Relaxed structures: Im-3m Na(100) on I4/mcm Ta2Ni(110)

6 cells of Na(100) on 5 of Ta2Ni(110), with [010] along [1-13]; the film is strained by +2.2% and −1.8% in the plane and +0.1% along its normal. The learned potential PET-MAD placed the film on the substrate, for up to three pairs of terminations. DFT then relaxed up to 6 Å on each side of the interface, with the rest of the substrate held and the rest of the film rigid, and the same atoms of each slab alone.

The interface (Na36Ni30Ta60), relaxed in r2SCAN+rVV10:
126
Lattice="7.247 4.3605 0 -9.6627 8.721 0 0 0 38.4" pbc="T T F"
Ta -2.418 2.184 7.593
Ta 2.413 2.184 7.593
Ta -4.834 6.545 7.593
Ta -0.003 6.545 7.593
Ta -2.419 10.905 7.593
Ni -3.626 4.363 8.049
Ni -1.211 4.362 8.05
Ni 1.205 4.363 8.049
Ni 3.621 4.362 8.05
Ni 6.037 4.363 8.049
Ni -8.458 8.723 8.05
Ni -6.042 8.724 8.049
Ni -3.626 8.723 8.05
Ni -1.211 8.724 8.049
Ni 1.205 8.723 8.05
Ta -0.002 2.182 8.927
Ta -7.249 6.543 8.927
Ta -2.418 6.543 8.927
Ta 2.414 6.543 8.927
Ta -4.833 10.903 8.927
Ta -2.42 3.567 10.261
Ta 2.411 3.567 10.261
Ta -4.834 5.156 10.258
Ta -0.002 5.156 10.258
Ta 4.829 5.156 10.258
Ta -4.836 7.928 10.261
Ta -0.005 7.928 10.261
Ta -7.249 9.516 10.258
Ta -2.418 9.516 10.258
Ta -2.42 12.289 10.261
Ta 0 2.181 11.637
Ta -7.247 6.542 11.637
Ta -2.415 6.542 11.637
Ta 2.416 6.542 11.637
Ta -4.831 10.902 11.637
Ni -3.624 4.361 12.407
Ni -1.208 4.361 12.407
Ni 1.208 4.361 12.407
Ni 3.624 4.361 12.407
Ni 6.039 4.361 12.407
Ni -8.455 8.721 12.407
Ni -6.039 8.721 12.407
Ni -3.624 8.721 12.407
Ni -1.208 8.721 12.407
Ni 1.208 8.721 12.407
Ta -2.416 2.18 13.201
Ta 2.416 2.18 13.201
Ta -4.831 6.541 13.201
Ta 0 6.541 13.201
Ta -2.416 10.901 13.201
Ta 0.013 0.788 14.581
Ta -0.006 3.567 14.575
Ta 4.827 3.566 14.577
Ta 2.426 5.145 14.577
Ta -2.405 5.152 14.572
Ta -7.256 7.929 14.581
Ta -2.423 7.931 14.579
Ta 2.405 7.925 14.573
Ta -4.823 9.509 14.582
Ta 0.009 9.511 14.577
Ta 2.416 2.173 15.999
Ta -4.837 6.543 16.001
Ta 0.002 6.535 15.989
Ta 4.838 6.529 15.993
Ta -2.406 10.893 16.007
Ni -3.619 4.351 16.711
Ni -1.206 4.351 16.74
Ni 1.21 4.352 16.739
Ni 6.045 4.353 16.734
Ni -6.042 8.715 16.742
Ni -1.202 8.717 16.741
Ni 1.212 8.719 16.746
Ni 3.629 4.351 16.752
Ni -8.452 8.712 16.763
Ni -3.624 8.717 16.765
Ta 0.001 2.179 17.726
Ta -2.412 6.535 17.692
Ta 2.422 6.525 17.698
Ta -4.829 10.895 17.709
Ta 0.006 10.889 17.763
Ta -2.438 3.539 18.834
Ta -4.773 5.156 18.827
Ta -0.014 5.168 18.843
Ta 0.017 7.858 18.828
Ta -7.242 9.563 18.847
Ta 2.422 3.554 18.861
Ta 4.854 5.16 18.851
Ta -4.85 7.899 18.863
Ta -2.403 9.514 18.866
Ta -2.429 12.241 18.851
Na -0.179 2.561 20.837
Na 2.482 6.363 20.774
Na -2.468 6.736 20.763
Na -4.806 10.828 20.785
Na 0.335 10.186 20.964
Na -8.336 8.524 21.696
Na -3.367 4.225 22.282
Na 5.299 4.886 22.372
Na -0.004 6.174 22.45
Na 2.332 3.104 22.468
Na -5.144 7.956 22.453
Na -2.257 9.721 22.523
Na 0.911 9.272 24.617
Na -0.693 3.322 24.74
Na 2.874 5.767 24.871
Na -2.687 6.955 24.897
Na -4.765 10.761 24.889
Na -8.359 8.518 24.956
Na 2.108 2.709 27.075
Na -3.529 4.163 27.075
Na 5.731 4.889 27.075
Na 0.095 6.343 27.075
Na -5.542 7.796 27.075
Na -1.918 9.977 27.075
Na -0.719 3.425 29.154
Na 2.905 5.606 29.154
Na -2.732 7.059 29.154
Na -8.369 8.513 29.154
Na 0.891 9.239 29.154
Na -4.745 10.693 29.154
Na 2.1 2.701 31.263
Na -3.536 4.155 31.263
Na 5.724 4.882 31.263
Na 0.087 6.335 31.263
Na -5.549 7.789 31.263
Na -1.926 9.969 31.263

The strained slab of Im-3m Na(100) alone (Na36), relaxed in r2SCAN+rVV10:
36
Lattice="7.247 4.3605 0 -9.6627 8.721 0 0 0 24" pbc="T T F"
Na -0.7 3.431 6.756
Na 2.924 5.611 6.756
Na -2.713 7.065 6.756
Na -8.349 8.518 6.756
Na 0.911 9.245 6.756
Na -4.726 10.699 6.756
Na 2.117 2.707 8.907
Na -3.52 4.16 8.907
Na 5.74 4.887 8.907
Na 0.104 6.341 8.907
Na -5.533 7.794 8.907
Na -1.909 9.974 8.907
Na -0.703 3.43 10.973
Na 2.921 5.611 10.973
Na -2.716 7.064 10.973
Na -8.353 8.518 10.973
Na 0.908 9.244 10.973
Na -4.729 10.698 10.973
Na 2.118 2.705 13.056
Na -3.518 4.159 13.056
Na 5.742 4.886 13.056
Na 0.105 6.339 13.056
Na -5.531 7.793 13.056
Na -1.908 9.973 13.056
Na -0.708 3.422 15.135
Na 2.915 5.602 15.135
Na -2.721 7.055 15.135
Na -8.358 8.509 15.135
Na 0.902 9.236 15.135
Na -4.734 10.689 15.135
Na 2.111 2.698 17.244
Na -3.526 4.151 17.244
Na 5.734 4.878 17.244
Na 0.098 6.331 17.244
Na -5.539 7.785 17.244
Na -1.915 9.965 17.244

The interface (Na36Ni30Ta60), relaxed in r2SCAN+rVV10:
126
Lattice="7.247 4.3605 0 -9.6627 8.721 0 0 0 38.4" pbc="T T F"
Ta -2.415 3.518 7.581
Ta 2.416 3.518 7.581
Ta -4.829 5.21 7.58
Ta 0.002 5.21 7.58
Ta 4.833 5.21 7.58
Ta -4.831 7.878 7.581
Ta 0 7.878 7.581
Ta -7.245 9.57 7.58
Ta -2.414 9.57 7.58
Ta -2.415 12.239 7.581
Ta 0 2.183 8.596
Ta -7.247 6.543 8.596
Ta -2.415 6.543 8.596
Ta 2.416 6.543 8.596
Ta -4.831 10.904 8.596
Ni -3.623 4.36 9.623
Ni -1.207 4.361 9.623
Ni 1.208 4.36 9.623
Ni 3.625 4.361 9.623
Ni 6.04 4.36 9.623
Ni -8.454 8.722 9.623
Ni -6.039 8.72 9.623
Ni -3.622 8.722 9.623
Ni -1.207 8.72 9.623
Ni 1.209 8.722 9.623
Ta 2.414 2.181 10.342
Ta -4.833 6.541 10.342
Ta -0.002 6.541 10.342
Ta 4.829 6.541 10.342
Ta -2.418 10.902 10.342
Ta 0.001 0.805 11.775
Ta -0.001 3.561 11.777
Ta 4.831 3.561 11.777
Ta -2.415 5.166 11.775
Ta 2.416 5.166 11.775
Ta -7.248 7.921 11.777
Ta -2.417 7.921 11.777
Ta 2.415 7.921 11.777
Ta -4.831 9.526 11.775
Ta 0.001 9.526 11.775
Ta -2.416 2.18 13.124
Ta 2.416 2.18 13.124
Ta -4.831 6.541 13.124
Ta 0 6.541 13.124
Ta -2.416 10.901 13.124
Ni -3.624 4.361 13.917
Ni -1.208 4.361 13.917
Ni 1.208 4.361 13.917
Ni 3.624 4.361 13.917
Ni 6.039 4.361 13.917
Ni -8.455 8.721 13.917
Ni -6.039 8.721 13.917
Ni -3.624 8.721 13.917
Ni -1.208 8.721 13.917
Ni 1.208 8.721 13.917
Ta -0.001 2.181 14.701
Ta -7.246 6.541 14.693
Ta -2.414 6.54 14.701
Ta 2.415 6.541 14.699
Ta -4.832 10.901 14.694
Ta -2.419 3.572 16.109
Ta 2.406 3.57 16.106
Ta 0.004 5.15 16.109
Ta -4.822 5.152 16.106
Ta 4.836 5.151 16.11
Ta -4.835 7.931 16.106
Ta -0.005 7.931 16.111
Ta -7.244 9.511 16.106
Ta -2.41 9.507 16.104
Ta -2.422 12.296 16.105
Ta -0.021 2.182 17.441
Ta -2.395 6.541 17.44
Ta 2.415 6.542 17.427
Ta -4.824 10.898 17.419
Ta -0.01 10.906 17.419
Ni 3.637 4.338 18.311
Ni -1.208 4.362 18.342
Ni -8.475 8.741 18.344
Ni -6.04 8.722 18.346
Ni -3.605 8.702 18.343
Ni 1.193 8.745 18.312
Ni 1.22 4.342 18.355
Ni -3.635 4.381 18.354
Ni 6.028 4.375 18.362
Ni -1.198 8.707 18.361
Ta 2.425 2.155 18.827
Ta 0.041 6.514 18.84
Ta -4.842 6.566 18.825
Ta 4.791 6.569 18.839
Ta -2.417 10.902 18.773
Na -0.032 3.094 20.725
Na -2.386 5.654 20.723
Na -7.364 7.613 20.744
Na -4.709 9.829 20.747
Na 2.833 4.867 20.892
Na 2.035 8.191 20.878
Na 6.254 4.31 21.325
Na -1.389 8.79 21.326
Na 2.436 1.802 22.749
Na -4.853 6.915 22.752
Na -2.796 3.068 22.916
Na 0.395 5.682 22.893
Na -8.044 7.489 24.512
Na -4.018 9.976 24.5
Na 3.515 4.612 24.722
Na 1.332 8.485 24.728
Na -0.144 2.483 24.884
Na -2.244 6.29 24.874
Na 2.627 1.834 26.994
Na -3.009 3.288 26.994
Na 6.251 4.014 26.994
Na 0.614 5.468 26.994
Na -5.022 6.921 26.994
Na -1.399 9.101 26.994
Na -0.199 2.55 29.073
Na 3.424 4.73 29.073
Na -2.212 6.184 29.073
Na -7.849 7.637 29.073
Na 1.411 8.364 29.073
Na -4.225 9.818 29.073
Na 2.62 1.826 31.181
Na -3.017 3.28 31.181
Na 6.243 4.006 31.181
Na 0.607 5.46 31.181
Na -5.03 6.913 31.181
Na -1.406 9.094 31.181

The interface (Na36Ni30Ta60), relaxed in r2SCAN+rVV10:
126
Lattice="7.247 4.3605 0 -9.6627 8.721 0 0 0 38.4" pbc="T T F"
Ta 0.003 2.179 7.513
Ta -7.244 6.54 7.513
Ta -2.413 6.54 7.513
Ta 2.419 6.54 7.513
Ta -4.829 10.9 7.513
Ta -2.413 3.587 8.646
Ta 2.418 3.587 8.646
Ta -4.828 5.128 8.644
Ta 0.004 5.128 8.644
Ta 4.835 5.128 8.644
Ta -4.829 7.947 8.646
Ta 0.002 7.947 8.646
Ta -7.243 9.489 8.644
Ta -2.412 9.489 8.644
Ta -2.413 12.307 8.646
Ta -0.001 2.18 10.059
Ta -2.417 6.54 10.059
Ta 2.414 6.54 10.059
Ta -4.833 10.9 10.059
Ta -0.001 10.9 10.059
Ni -3.621 4.358 10.804
Ni -1.205 4.361 10.805
Ni 1.21 4.358 10.804
Ni 3.627 4.361 10.805
Ni 6.041 4.358 10.804
Ni -8.452 8.721 10.805
Ni -6.037 8.719 10.804
Ni -3.621 8.721 10.805
Ni -1.206 8.719 10.804
Ni 1.211 8.721 10.805
Ta -2.415 2.181 11.639
Ta 2.416 2.181 11.639
Ta -4.831 6.541 11.639
Ta 0.001 6.541 11.639
Ta -2.415 10.902 11.639
Ta 0 0.794 12.989
Ta 0 3.567 12.989
Ta 4.831 3.567 12.989
Ta -2.416 5.154 12.989
Ta 2.416 5.154 12.989
Ta -7.247 7.927 12.989
Ta -2.416 7.927 12.989
Ta 2.416 7.927 12.989
Ta -4.831 9.515 12.989
Ta 0 9.515 12.989
Ta -2.416 2.18 14.376
Ta 2.416 2.18 14.376
Ta -4.831 6.541 14.376
Ta 0 6.541 14.376
Ta -2.416 10.901 14.376
Ni -3.625 4.359 15.163
Ni -1.209 4.358 15.162
Ni 1.208 4.357 15.167
Ni 3.621 4.359 15.174
Ni 6.039 4.357 15.173
Ni -8.453 8.718 15.172
Ni -6.039 8.723 15.169
Ni -3.624 8.727 15.169
Ni -1.206 8.728 15.168
Ni 1.208 8.723 15.168
Ta 0.001 2.174 15.936
Ta -2.415 6.546 15.927
Ta 2.413 6.538 15.937
Ta -4.832 10.904 15.948
Ta -7.247 6.544 15.954
Ta -2.419 3.559 17.313
Ta 2.403 3.577 17.347
Ta -4.823 5.147 17.329
Ta 4.828 5.135 17.34
Ta -0.011 5.153 17.314
Ta -4.827 7.933 17.33
Ta -0.003 7.944 17.328
Ta -7.241 9.51 17.341
Ta -2.416 9.516 17.338
Ta -2.406 12.299 17.345
Ta -0.007 2.161 18.632
Ta 2.373 6.526 18.648
Ta -2.432 6.562 18.613
Ta -7.171 6.535 18.677
Ta -4.842 10.93 18.663
Ni -3.603 4.303 19.44
Ni -1.222 4.35 19.427
Ni 6.048 4.34 19.503
Ni 1.162 4.413 19.48
Ni 3.611 4.376 19.491
Ni -8.436 8.732 19.481
Ni -6.005 8.742 19.478
Ni -3.62 8.735 19.473
Ni 1.215 8.688 19.477
Ni -1.216 8.75 19.478
Na 4.846 6.518 20.747
Na 2.272 2.32 20.816
Na -4.604 6.375 20.839
Na -0.206 6.572 20.776
Na -2.339 10.909 20.821
Na -6.863 8.127 22.087
Na 2.338 5.946 22.228
Na -0.017 0.938 22.3
Na 4.705 3.041 22.303
Na 0.286 9.256 22.285
Na -1.485 4.462 22.533
Na -3.001 8.259 22.539
Na 1.558 3.461 24.647
Na -4.211 5.139 24.639
Na -2.238 11.056 24.749
Na 5.034 5.872 24.867
Na -0.385 7.104 24.888
Na -5.904 8.907 24.997
Na 0.795 0.754 27.006
Na 4.419 2.935 27.006
Na -1.218 4.388 27.006
Na 2.405 6.569 27.006
Na -3.231 8.022 27.006
Na 0.392 10.202 27.006
Na 1.592 3.651 29.085
Na -4.045 5.104 29.085
Na 5.215 5.831 29.085
Na -0.421 7.285 29.085
Na -6.058 8.738 29.085
Na -2.434 10.918 29.085
Na 0.788 0.747 31.193
Na 4.411 2.927 31.193
Na -1.226 4.38 31.193
Na 2.398 6.561 31.193
Na -3.239 8.014 31.193
Na 0.385 10.194 31.193
